Relaxed crystal structures

CoPt (Cmcm), relaxed in r2SCAN:
{"group": "Cmcm", "cell": {"a": 2.682, "b": 9.805, "c": 4.053}, "sites": [["Pt", "4c", 0, 0.1693, 0.25], ["Co", "4c", 0, 0.4352, 0.25]]}
